Relaxed surfaces of Bi13O20 (P23)

Miller indices refer to the conventional cell with roughly a = 10.2 Å. A slab's termination, or an adsorbate's site, needn't be the most stable one. Unless it was free, the lattice is the bulk crystal's, which may come from another functional.

A (111) slab (52 Bi and 80 O atoms), relaxed in r2SCAN+rVV10 with the first 56 atoms held:
132
Lattice="14.4773 0 0 7.2386 12.5377 0 0 0 25.171" pbc="T T F"
O 4.499 0.381 10.241
O 11.898 3.706 10.241
O 5.319 8.451 10.241
O 9.154 2.148 10.311
O 4.522 3.536 10.311
O 8.04 6.853 10.311
O 7.239 4.179 10.658
Bi 6.076 2.279 10.861
Bi 9.466 4.122 10.861
Bi 6.174 6.137 10.861
Bi 15.542 6.132 10.867
Bi 12.017 8.55 10.867
Bi 15.873 10.393 10.867
Bi 0 0 10.959
O 16.25 4.171 11.558
O 9.965 8.917 11.558
O 17.217 11.987 11.558
O 13.676 5.852 11.726
O 17.048 8.917 11.726
O 12.708 10.306 11.726
Bi 13.139 3.354 11.876
Bi 19.481 9.702 11.876
Bi 10.812 12.02 11.876
O 2.625 1.515 12.031
O 11.853 1.515 12.031
O 7.239 9.507 12.031
Bi 8.402 0.667 13.14
Bi 3.616 4.928 13.14
Bi 9.699 6.942 13.14
O 0 0 13.207
O 5.324 0.105 13.2
O 5.607 3.237 13.248
O 8.87 3.237 13.248
O 11.725 4.558 13.2
O 7.239 6.063 13.248
O 4.668 7.875 13.2
O 16.397 6.319 13.256
O 11.751 7.716 13.256
O 15.284 11.041 13.256
O 14.477 8.358 13.655
Bi 12.091 0.168 13.815
Bi 1.339 1.983 13.815
Bi 8.286 10.387 13.815
Bi 7.239 4.179 13.914
Bi 13.29 6.463 13.89
Bi 16.712 8.278 13.89
Bi 13.43 10.335 13.89
O 9.955 0.568 14.509
O 2.753 3.632 14.509
O 9.008 8.338 14.509
O 2.579 0.558 14.693
O 12.705 1.955 14.693
O 6.432 10.025 14.693
Bi 5.011 1.282 14.878
Bi 10.862 3.699 14.878
Bi 5.843 7.557 14.878
O 12.975 4.152 7.29
Bi 15.493 4.779 7.292
O 18.872 9.161 7.29
Bi 10.869 9.268 7.292
Bi 17.069 11.028 7.292
O 11.585 11.763 7.29
O 7.239 4.179 7.351
O 15.374 2.665 7.517
O 12.823 7.385 7.457
O 16.147 7.413 7.457
O 14.462 10.278 7.457
O 9.099 10.429 7.517
O 18.96 11.981 7.517
O 0 0 8.037
Bi 14.477 8.358 8.007
Bi 13.501 2.01 8.098
Bi 8.449 2.434 8.085
Bi 5.122 4.004 8.085
Bi 8.145 6.1 8.085
Bi 20.463 10.687 8.098
Bi 9.468 12.378 8.098
O 9.153 0.033 8.592
O 2.691 4.594 8.592
O 9.872 7.91 8.592
O 6.443 2.056 8.713
O 9.475 4.552 8.713
O 5.797 5.93 8.713
Bi 12.304 5.401 8.755
Bi 18.125 7.955 8.755
Bi 13.003 11.719 8.755
O 14.463 5.334 9.108
O 11.865 9.883 9.108
O 17.103 9.858 9.108
O 14.477 8.358 10.024
Bi 10.874 0.631 10.097
O 14.341 2.123 10.126
Bi 2.348 2.805 10.097
Bi 8.494 9.102 10.097
O 19.946 11.358 10.126
O 9.145 11.594 10.126
O 7.257 1.232 14.892
O 4.678 5.637 14.892
O 9.781 5.668 14.892
O 7.239 4.179 15.901
O 12.606 4.35 16.073
O 18.885 8.742 16.073
O 11.941 11.984 16.073
O 15.276 2.675 16.239
Bi 15.566 5.021 16.206
O 12.929 7.374 16.231
O 16.104 7.51 16.231
Bi 11.042 9.084 16.206
O 14.399 10.191 16.231
O 9.156 10.508 16.239
Bi 16.823 10.97 16.206
O 18.999 11.892 16.239
O 0 0 16.478
Bi 13.414 1.96 16.702
Bi 20.55 10.637 16.702
Bi 9.468 12.478 16.702
Bi 8.088 1.844 16.792
Bi 4.791 4.611 16.792
Bi 8.836 6.083 16.792
O 6.168 1.458 17.348
O 10.131 4.612 17.348
O 17.309 5.222 17.324
O 5.417 6.467 17.348
O 10.346 7.474 17.324
O 15.777 12.379 17.324
Bi 14.477 8.358 17.415
Bi 12.24 5.743 17.642
Bi 17.861 7.728 17.642
Bi 13.331 11.604 17.642
O 14.442 5.601 17.877
O 16.883 9.707 17.877
O 12.107 9.768 17.877

A (110) slab (52 Bi and 80 O atoms), relaxed in r2SCAN+rVV10 with the first 56 atoms held:
132
Lattice="10.237 0 0 0 14.4773 0 0 0 29.0284" pbc="T T F"
O 10.134 4.486 11.697
O 5.015 11.738 11.701
Bi 5.225 3.665 11.943
Bi 0.165 10.854 11.959
Bi 8.386 5.9 12.082
Bi 3.315 13.082 12.058
Bi 1.851 6.051 12.233
Bi 6.922 13.314 12.291
O 1.154 0 12.526
O 6.498 1.915 12.664
O 6.416 7.239 12.73
O 1.367 9.158 12.668
O 3.739 1.769 12.81
O 8.87 9.011 12.815
Bi 1.809 2.46 13.122
Bi 6.905 9.625 13.13
Bi 3.332 9.474 13.281
Bi 8.428 2.227 13.355
O 2.508 4.512 13.474
O 3.263 7.239 13.52
O 7.632 11.761 13.466
O 8.357 0 13.553
O 7.729 4.659 13.621
O 0.103 6.437 13.647
O 2.605 11.906 13.612
O 5.222 13.671 13.635
Bi 5.012 6.191 14.469
Bi 10.072 8.303 14.51
Bi 10.072 13.413 14.518
Bi 5.012 1.048 14.56
O 0.103 0.802 15.381
O 7.729 2.579 15.407
O 5.222 8.045 15.394
O 2.605 9.81 15.417
O 3.263 0 15.509
O 8.357 7.239 15.475
O 2.508 2.726 15.554
O 7.632 9.955 15.562
Bi 8.428 5.011 15.673
Bi 3.332 12.242 15.747
Bi 1.809 4.779 15.906
Bi 6.905 12.091 15.898
O 3.739 5.469 16.219
O 8.87 12.705 16.214
O 6.416 0 16.298
O 6.498 5.324 16.364
O 1.367 12.558 16.361
O 1.154 7.239 16.502
Bi 6.922 8.402 16.738
Bi 1.851 1.187 16.795
Bi 8.386 1.339 16.946
Bi 3.315 8.634 16.971
Bi 5.225 3.574 17.086
Bi 0.165 10.862 17.069
O 10.134 2.753 17.332
O 5.015 9.978 17.327
Bi 0.571 6.299 7.466
Bi 5.498 13.414 7.546
O 7.565 14.29 7.741
O 2.579 7.008 7.957
O 5.029 0.868 8.118
O 0.135 8.169 8.207
O 7.747 10.376 8.301
O 2.608 2.807 8.362
O 7.706 3.011 8.446
O 2.813 10.08 8.474
Bi 8.511 12.432 8.616
Bi 7.057 5.057 8.676
Bi 3.388 4.733 8.79
O 9.046 5.559 8.823
Bi 1.921 11.988 8.751
O 3.825 12.806 8.897
O 1.328 5.137 9.128
O 1.239 14.381 9.142
O 6.497 12.616 9.326
Bi 6.91 1.361 9.358
Bi 1.935 8.508 9.432
O 6.542 7.348 9.467
Bi 8.419 8.859 9.537
Bi 3.327 1.314 9.571
Bi 10.184 3.556 9.788
Bi 5.341 10.684 9.887
O 5.057 2.717 10.089
O 0.01 10.107 10.054
O 9.187 13.027 10.695
Bi 0.182 0.252 10.801
O 6.952 4.698 10.805
O 8.907 1.578 10.862
O 1.445 2.184 10.891
O 3.424 4.758 10.89
O 1.956 11.785 10.884
Bi 5.151 7.094 10.977
O 7.127 10.048 10.989
O 4.241 8.977 11.054
O 7.127 11.668 18.04
O 4.241 12.739 17.974
Bi 5.151 0.145 18.052
O 3.424 2.48 18.138
O 1.445 5.055 18.137
O 1.956 9.931 18.144
O 6.952 2.54 18.223
O 8.907 5.661 18.167
Bi 0.182 6.986 18.228
O 9.187 8.689 18.333
O 5.057 4.522 18.939
O 0.01 11.609 18.974
Bi 5.341 11.032 19.141
Bi 10.184 3.682 19.24
Bi 3.327 5.925 19.457
Bi 8.419 12.857 19.491
Bi 1.935 13.208 19.596
O 6.542 14.368 19.561
Bi 6.91 5.877 19.67
O 6.497 9.1 19.702
O 1.328 2.101 19.9
O 1.239 7.335 19.887
O 3.825 8.91 20.132
O 9.046 1.679 20.205
Bi 3.388 2.506 20.238
Bi 1.921 9.728 20.277
Bi 7.057 2.182 20.352
Bi 8.511 9.283 20.412
O 7.706 4.228 20.583
O 2.813 11.636 20.555
O 2.608 4.431 20.666
O 7.747 11.34 20.727
O 0.135 13.547 20.821
O 5.029 6.371 20.911
O 2.579 0.23 21.071
O 7.565 7.426 21.288
Bi 5.498 8.301 21.482
Bi 0.571 0.94 21.562

A (110) slab (78 Bi and 120 O atoms), relaxed in r2SCAN+rVV10 with the first 62 atoms held:
198
Lattice="10.237 0 0 0 14.4773 0 0 0 36.267" pbc="T T F"
O 0.103 0.802 15.381
O 7.729 2.579 15.407
O 5.222 8.045 15.394
O 2.605 9.81 15.417
O 3.263 0 15.509
O 8.357 7.239 15.475
O 2.508 2.726 15.554
O 7.632 9.955 15.562
Bi 8.428 5.011 15.673
Bi 3.332 12.242 15.747
Bi 1.809 4.779 15.906
Bi 6.905 12.091 15.898
O 3.739 5.469 16.219
O 8.87 12.705 16.214
O 6.416 0 16.298
O 6.498 5.324 16.364
O 1.367 12.558 16.361
O 1.154 7.239 16.502
Bi 6.922 8.402 16.738
Bi 1.851 1.187 16.795
Bi 8.386 1.339 16.946
Bi 3.315 8.634 16.971
Bi 5.225 3.574 17.086
Bi 0.165 10.862 17.069
O 10.134 2.753 17.332
O 5.015 9.978 17.327
Bi 5.118 0 18.134
O 3.821 1.835 18.134
O 6.974 2.625 18.134
O 1.88 4.58 18.134
O 9.083 5.607 18.134
Bi 0 7.239 18.134
O 9.083 8.87 18.134
O 1.88 9.897 18.134
O 6.974 11.853 18.134
O 3.821 12.642 18.134
O 5.015 4.499 18.94
O 10.134 11.725 18.935
Bi 0.165 3.616 19.198
Bi 5.225 10.904 19.181
Bi 3.315 5.843 19.296
Bi 8.386 13.139 19.321
Bi 6.922 6.076 19.529
Bi 1.851 13.29 19.472
O 1.154 7.239 19.765
O 1.367 1.92 19.906
O 6.498 9.154 19.903
O 6.416 0 19.969
O 3.739 9.008 20.049
O 8.87 1.773 20.053
Bi 6.905 2.386 20.369
Bi 1.809 9.699 20.361
Bi 3.332 2.235 20.52
Bi 8.428 9.466 20.594
O 7.632 4.522 20.705
O 2.508 11.751 20.713
O 3.263 0 20.758
O 8.357 7.239 20.792
O 2.605 4.668 20.85
O 5.222 6.432 20.873
O 7.729 11.898 20.86
O 0.103 13.676 20.886
Bi 0.661 6.345 7.467
Bi 5.561 13.439 7.514
O 7.607 14.357 7.765
O 2.633 7.021 8.032
O 5.035 0.878 8.091
O 0.181 8.177 8.275
O 7.843 10.39 8.32
O 2.586 2.745 8.377
O 7.741 3.04 8.507
O 2.887 10.08 8.502
Bi 8.566 12.454 8.632
Bi 7.078 5.107 8.685
Bi 1.978 11.985 8.725
O 9.098 5.511 8.79
O 3.878 12.828 8.838
Bi 3.405 4.636 8.863
O 1.343 5.083 9.077
O 1.22 14.348 9.134
O 6.537 12.641 9.301
Bi 6.926 1.368 9.367
Bi 3.333 1.231 9.539
O 6.63 7.414 9.458
Bi 1.99 8.536 9.496
Bi 8.51 8.913 9.603
Bi 10.139 3.548 9.693
Bi 5.385 10.703 9.876
O 5.008 2.69 10.085
O 0.123 10.187 10.052
O 9.199 13.018 10.715
Bi 0.214 0.248 10.824
O 6.916 4.778 10.785
O 8.876 1.511 10.883
Bi 5.137 7.093 10.866
O 2.075 11.845 10.861
O 1.415 2.094 10.957
O 3.302 4.621 10.959
O 7.21 10.185 10.983
O 4.317 9.013 11.057
O 10.067 4.516 11.57
O 5.067 11.755 11.706
Bi 5.096 3.545 11.984
Bi 0.352 10.953 11.96
Bi 8.35 5.97 12.059
Bi 3.439 13.112 12.103
Bi 1.725 5.949 12.183
Bi 6.993 13.344 12.256
O 6.325 7.269 12.592
O 1.46 9.213 12.618
O 1.098 14.304 12.586
O 6.463 1.863 12.696
O 3.752 1.864 12.797
O 8.925 9.056 12.813
Bi 6.964 9.735 13.086
Bi 1.771 2.356 13.199
Bi 8.405 2.214 13.329
Bi 3.415 9.405 13.335
O 2.333 4.465 13.507
O 3.238 7.183 13.515
O 7.691 11.813 13.492
O 8.323 0.023 13.629
O 7.718 4.702 13.595
O 0.065 6.426 13.624
O 2.662 11.904 13.598
O 5.283 13.673 13.638
Bi 4.983 6.192 14.472
Bi 10.072 8.302 14.491
Bi 10.06 13.413 14.494
Bi 5.084 1.017 14.616
Bi 5.084 13.46 21.652
Bi 10.06 1.065 21.773
Bi 10.072 6.175 21.776
Bi 4.983 8.286 21.795
O 5.283 0.804 22.629
O 0.065 8.051 22.643
O 8.323 14.454 22.638
O 2.662 2.573 22.669
O 7.718 9.776 22.672
O 7.691 2.665 22.775
O 3.238 7.294 22.753
O 2.333 10.012 22.76
Bi 3.415 5.073 22.932
Bi 8.405 12.263 22.938
Bi 1.771 12.122 23.068
Bi 6.964 4.743 23.181
O 8.925 5.421 23.454
O 3.752 12.613 23.471
O 1.46 5.264 23.649
O 6.463 12.614 23.571
O 1.098 0.174 23.681
O 6.325 7.208 23.675
Bi 6.993 1.134 24.011
Bi 1.725 8.528 24.084
Bi 3.439 1.366 24.164
Bi 8.35 8.507 24.208
Bi 0.352 3.524 24.307
Bi 5.096 10.932 24.283
O 5.067 2.722 24.561
O 10.067 9.961 24.698
O 4.317 5.464 25.21
O 7.21 4.293 25.284
O 3.302 9.856 25.308
O 1.415 12.383 25.31
O 2.075 2.632 25.406
Bi 5.137 7.384 25.401
O 8.876 12.966 25.384
Bi 0.214 14.23 25.443
O 6.916 9.7 25.482
O 9.199 1.46 25.552
O 0.123 4.29 26.215
O 5.008 11.788 26.182
Bi 5.385 3.775 26.391
Bi 10.139 10.93 26.574
Bi 8.51 5.565 26.664
Bi 3.333 13.246 26.728
Bi 1.99 5.941 26.771
O 6.63 7.063 26.809
Bi 6.926 13.109 26.9
O 6.537 1.837 26.966
O 1.22 0.129 27.133
O 1.343 9.394 27.19
O 3.878 1.65 27.429
Bi 3.405 9.842 27.404
Bi 1.978 2.492 27.542
O 9.098 8.966 27.477
Bi 8.566 2.023 27.635
Bi 7.078 9.37 27.583
O 2.887 4.397 27.765
O 7.741 11.438 27.76
O 7.843 4.087 27.947
O 2.586 11.733 27.89
O 0.181 6.3 27.992
O 2.633 7.456 28.235
O 5.035 13.599 28.176
O 7.607 0.12 28.502
Bi 5.561 1.038 28.753
Bi 0.661 8.132 28.8

A (211) slab (78 Bi and 120 O atoms), relaxed in r2SCAN+rVV10 with the first 72 atoms held:
198
Lattice="14.4773 0 0 0 17.7309 0 0 0 27.0172" pbc="T T F"
O 4.58 1.085 11.429
O 9.897 1.085 11.429
O 4.614 9.937 11.409
O 9.863 9.937 11.409
O 0.806 6.688 11.56
O 0.802 15.543 11.567
O 9.008 3.722 11.841
O 9.011 12.599 11.849
Bi 13.413 14.684 11.847
O 7.239 17.065 11.778
Bi 5.843 2.863 11.929
Bi 13.43 5.811 11.923
Bi 8.286 5.886 11.87
Bi 5.9 11.722 11.876
Bi 8.303 14.678 11.851
O 7.239 8.116 12.013
O 12.562 8.217 12.042
O 12.558 17.073 12.033
Bi 1.163 8.767 12.173
Bi 1.187 17.706 12.178
O 6.432 5.252 12.576
Bi 4.852 8.072 12.643
O 6.437 14.127 12.568
Bi 4.779 16.957 12.657
O 1.835 2.206 13.013
O 12.642 2.206 13.013
O 1.632 11.155 13.131
O 12.846 11.155 13.131
Bi 8.577 9.783 13.248
Bi 8.634 0.964 13.272
O 2.717 8.217 13.43
O 2.726 17.073 13.43
O 4.499 3.554 13.523
O 4.486 12.416 13.526
Bi 10.904 3.872 13.555
O 9.818 8.147 13.6
Bi 10.854 12.785 13.593
O 9.81 17.017 13.59
Bi 12.25 8.767 14.016
Bi 12.242 17.706 13.992
O 5.469 0.595 14.052
Bi 0 2.955 14.073
O 0 5.203 14.073
O 0 8.565 14.073
O 5.466 9.464 14.065
Bi 0 11.821 14.073
O 0 13.819 14.073
O 0 17.472 14.073
O 9.154 5.196 14.178
Bi 2.386 5.811 14.241
O 9.158 14.057 14.166
Bi 2.46 14.684 14.264
O 9.978 2.237 14.454
O 9.991 11.107 14.452
O 4.522 6.505 14.641
O 11.898 6.688 14.631
O 4.512 15.374 14.631
O 11.906 15.543 14.632
Bi 6.076 5.136 14.74
Bi 3.574 2.161 14.765
Bi 3.623 11.047 14.822
Bi 6.051 13.982 14.811
O 7.239 6.996 15.183
O 7.239 15.847 15.222
Bi 9.466 6.874 15.355
Bi 9.474 15.693 15.416
O 2.625 4.027 15.588
O 11.853 4.027 15.588
O 2.659 12.906 15.608
O 11.819 12.906 15.608
O 8.045 0.778 15.74
O 8.04 9.633 15.746
Bi 12.008 8.615 7.269
O 8.243 12.908 7.333
O 13.648 7.401 7.365
Bi 12.267 17.532 7.387
Bi 1.174 2.109 7.543
Bi 7.009 2.504 7.496
O 10.893 6.851 7.529
O 5.732 4.106 7.635
O 10.928 15.851 7.552
O 8.671 3.628 7.672
O 13.651 16.059 7.65
O 1.823 9.091 7.818
Bi 1.308 11.083 7.758
Bi 6.491 12.026 7.856
O 5.349 13.76 7.868
Bi 8.687 14.985 7.894
O 1.882 0.207 8.005
Bi 8.659 5.938 8.105
O 13.735 1.926 8.235
O 13.802 10.965 8.272
Bi 12.126 14.264 8.372
Bi 12.064 5.223 8.453
O 1.33 5.625 8.72
O 8.914 17.363 8.807
O 5.382 17.122 8.911
Bi 0.588 7.58 9.014
Bi 5.26 5.379 9.237
O 10.007 14.047 9.236
Bi 1.271 16.032 9.19
O 8.777 7.811 9.29
O 5.592 7.915 9.34
O 11.752 9.292 9.27
O 2.591 14.267 9.322
O 11.826 0.453 9.385
Bi 3.812 0.948 9.419
O 1.908 2.673 9.415
O 10.112 5.181 9.412
Bi 3.856 9.38 9.421
O 6.985 1.816 9.586
Bi 4.862 14.594 9.675
O 7.366 15.176 9.709
O 7.305 5.384 9.817
O 1.975 11.151 9.78
Bi 7.187 17.436 9.796
O 12.791 6.471 9.911
O 7.077 12.032 9.854
Bi 9.674 2.868 10.024
Bi 9.624 11.837 9.969
O 12.568 15.376 10.029
Bi 7.251 8.967 10.057
O 11.813 3.406 10.169
O 11.73 12.346 10.258
Bi 13.329 2.041 10.423
O 2.75 8.01 10.397
Bi 13.3 11.031 10.394
O 2.789 17.085 10.384
O 4.676 3.778 10.49
Bi 1.907 4.571 10.461
O 4.491 12.648 10.595
Bi 10.802 8.076 10.703
O 14.399 12.964 10.737
Bi 10.783 16.953 10.714
O 14.396 4.032 10.994
Bi 2.169 12.843 11.021
O 0.037 2.284 15.987
O 0.071 11.153 15.954
Bi 13.036 5.755 16.138
O 1.899 6.636 16.086
Bi 6.271 8.666 16.131
Bi 13.034 14.62 16.132
O 1.926 15.52 16.091
O 5.229 2.382 16.228
O 5.257 11.292 16.228
Bi 6.282 17.555 16.155
Bi 0.871 0.126 16.299
Bi 0.901 8.944 16.256
Bi 8.201 2.803 16.545
Bi 8.224 11.656 16.501
O 13.51 8.07 16.659
O 13.495 16.942 16.673
Bi 11.932 11.103 17.04
Bi 11.909 2.235 17.069
O 5.98 5.546 17.328
O 5.975 14.343 17.257
Bi 1.484 4.004 17.403
Bi 1.484 12.847 17.405
Bi 3.621 6.775 17.477
Bi 3.57 15.665 17.545
O 9.824 2.064 17.598
O 9.847 10.965 17.586
O 9.028 13.937 17.634
O 11.68 6.512 17.694
O 2.538 11.092 17.745
O 11.705 15.361 17.709
O 2.502 2.227 17.763
O 9.001 5.03 17.761
O 7.874 7.955 17.865
O 7.832 16.812 17.86
O 7.128 2.082 18.226
O 7.167 11.006 18.229
Bi 5.072 2.648 18.293
O 12.255 3.783 18.344
Bi 5.105 11.522 18.309
O 12.297 12.65 18.317
O 0.086 0.924 18.368
O 3.047 5.015 18.378
O 2.031 7.895 18.414
O 0.127 9.773 18.358
O 3 13.9 18.427
O 1.973 16.774 18.448
O 11.514 0.514 18.71
Bi 7.397 6.071 18.719
O 11.539 9.399 18.688
Bi 7.404 14.893 18.65
O 4.361 0.677 18.841
Bi 13.197 8.178 18.772
O 4.41 9.549 18.808
Bi 13.171 17.026 18.781
Bi 10.715 5.259 19.04
Bi 10.704 14.072 19
Bi 9.311 0.215 19.085
Bi 9.336 9.101 19.072
Bi 2.286 0.869 19.385
Bi 2.316 9.713 19.354
O 9.775 7.163 19.742
O 9.735 15.981 19.683

A (211) slab (78 Bi and 120 O atoms), relaxed in r2SCAN+rVV10 with the first 73 atoms held:
198
Lattice="14.4773 0 0 0 17.7309 0 0 0 27.532" pbc="T T F"
O 7.239 8.116 11.381
O 12.562 8.217 11.409
O 12.558 17.073 11.401
Bi 1.163 8.767 11.54
Bi 1.187 17.706 11.545
O 6.432 5.252 11.944
O 6.437 14.127 11.935
Bi 4.852 8.072 12.01
Bi 4.779 16.957 12.024
O 1.835 2.206 12.381
O 12.642 2.206 12.381
O 1.632 11.155 12.499
O 12.846 11.155 12.499
Bi 8.634 0.964 12.639
Bi 8.577 9.783 12.615
O 2.717 8.217 12.798
O 2.726 17.073 12.798
O 4.499 3.554 12.89
Bi 10.904 3.872 12.923
O 4.486 12.416 12.894
O 9.818 8.147 12.967
Bi 10.854 12.785 12.96
O 9.81 17.017 12.957
O 5.469 0.595 13.42
Bi 0 2.955 13.44
O 0 5.203 13.44
O 0 8.565 13.44
Bi 12.25 8.767 13.384
O 5.466 9.464 13.433
Bi 0 11.821 13.44
O 0 13.819 13.44
O 0 17.472 13.44
Bi 12.242 17.706 13.36
O 9.154 5.196 13.545
O 9.158 14.057 13.533
Bi 2.386 5.811 13.608
Bi 2.46 14.684 13.632
O 9.978 2.237 13.821
O 9.991 11.107 13.819
O 4.522 6.505 14.008
O 11.898 6.688 13.998
O 4.512 15.374 13.999
O 11.906 15.543 13.999
Bi 3.574 2.161 14.133
Bi 6.076 5.136 14.108
Bi 3.623 11.047 14.189
Bi 6.051 13.982 14.179
O 7.239 6.996 14.55
O 7.239 15.847 14.589
Bi 9.466 6.874 14.722
Bi 9.474 15.693 14.784
O 2.625 4.027 14.956
O 11.853 4.027 14.956
O 2.659 12.906 14.975
O 11.819 12.906 14.975
O 8.045 0.778 15.107
O 8.04 9.633 15.114
O 0 11.155 15.324
Bi 13.139 5.811 15.423
O 1.773 6.688 15.395
Bi 1.064 8.767 15.398
Bi 6.174 8.774 15.394
O 1.769 15.543 15.388
Bi 1.048 17.706 15.417
Bi 13.082 14.684 15.475
Bi 6.191 17.632 15.469
O 0 2.206 15.56
O 5.324 2.307 15.588
O 5.319 11.162 15.58
Bi 8.402 2.857 15.719
Bi 8.426 11.796 15.724
O 13.676 8.217 16.115
O 13.671 17.073 16.123
O 6.541 15.784 7.122
Bi 8.579 5.985 7.367
Bi 8.512 15.094 7.431
O 9.475 7.695 7.883
O 10.157 4.807 8.031
Bi 12.232 4.699 8.119
Bi 11.982 13.583 8.189
Bi 5.277 14.5 8.386
O 8.866 16.923 8.399
Bi 1.467 6.74 8.748
O 2.258 14.034 8.733
Bi 0.998 15.621 8.684
Bi 3.609 0.902 8.848
O 12.074 9.691 8.847
O 10.239 14.378 8.812
O 11.867 0.821 8.929
O 5.37 8.109 8.859
O 2.979 5.423 9.026
Bi 3.818 9.975 8.962
Bi 6.866 17.601 9.021
O 7.417 5.699 9.148
O 7.422 14.212 9.116
O 13.111 15.032 9.142
O 12.726 6.365 9.178
O 2.055 2.211 9.303
Bi 7.349 8.685 9.282
O 4.932 16.214 9.429
Bi 9.404 2.625 9.469
O 2.566 8.302 9.518
O 7.219 10.818 9.467
Bi 9.269 11.594 9.495
O 2.28 17.178 9.47
O 7.395 1.979 9.628
O 2.012 11.018 9.55
Bi 5.191 5.781 9.737
Bi 11.068 8.162 9.735
O 4.616 12.586 9.833
O 11.891 3.586 9.852
O 4.869 3.663 9.858
O 11.852 12.361 9.889
Bi 10.853 17.079 9.967
Bi 13.192 1.956 10.249
Bi 13.35 10.902 10.215
O 0.104 4.021 10.494
Bi 2.349 12.803 10.533
O 0.002 12.845 10.626
Bi 2.301 3.691 10.718
O 9.789 9.877 10.664
O 4.477 1.098 10.767
O 0.831 6.663 10.8
O 0.734 15.559 10.839
O 10.032 1.136 10.914
O 4.481 9.986 10.943
O 7.319 17 10.976
O 9.061 3.775 11.19
Bi 8.246 14.79 11.202
Bi 5.885 11.872 11.317
O 8.944 12.555 11.266
Bi 13.4 14.577 11.332
Bi 5.945 2.711 11.381
Bi 13.488 5.707 11.393
Bi 8.397 5.878 11.421
Bi 12.063 2.122 16.222
Bi 11.977 11.013 16.218
O 5.614 5.211 16.406
O 5.73 13.969 16.491
O 8.729 5.444 16.608
O 8.782 14.297 16.767
O 11.702 6.496 16.909
O 11.609 15.28 16.917
O 9.971 2.384 16.963
Bi 1.376 4.012 16.959
O 10.013 11.409 16.998
Bi 1.435 12.885 17.014
Bi 3.744 6.773 17.067
O 2.587 11.065 17.116
O 2.561 2.214 17.16
Bi 3.639 15.744 17.18
O 7.358 16.797 17.547
Bi 4.965 2.864 17.604
O 7.285 3.003 17.607
O 12.659 3.526 17.594
O 1.996 8.194 17.623
O 7.337 11.527 17.583
O 12.856 12.312 17.598
Bi 7.046 5.841 17.729
O 7.444 7.904 17.674
Bi 5.068 11.636 17.67
Bi 9.668 17.608 17.729
O 2.968 5.059 17.846
O 1.961 17.071 17.751
Bi 9.719 8.701 17.922
Bi 6.915 14.823 17.881
O 5.045 0.737 18.009
O 4.902 9.49 18.008
O 2.919 13.996 17.953
O 11.758 0.634 18.117
O 11.865 9.627 18.17
Bi 13.27 16.972 18.245
Bi 13.112 7.91 18.26
Bi 10.357 14.187 18.256
Bi 10.881 5.316 18.49
O 14.382 0.977 18.645
O 5.28 6.692 18.67
O 0.002 9.671 18.769
Bi 2.179 9.883 18.829
O 5.205 15.587 18.798
Bi 1.983 1.154 18.905
O 0.919 3.392 19.075
O 0.936 12.121 19.084
O 10.047 16.037 19.091
O 8.505 0.79 19.198
O 10.639 7.301 19.199
Bi 6.26 8.69 19.424
Bi 13.499 11.427 19.388
O 7.862 13.902 19.374
Bi 6.373 0.102 19.5
O 7.732 5.182 19.479
O 8.601 9.503 19.465
Bi 8.165 2.979 19.576
Bi 13.392 3.22 19.553
O 12.738 5.26 19.551
Bi 8.084 11.617 19.633
O 6.179 10.976 19.928
O 6.313 2.23 20.055
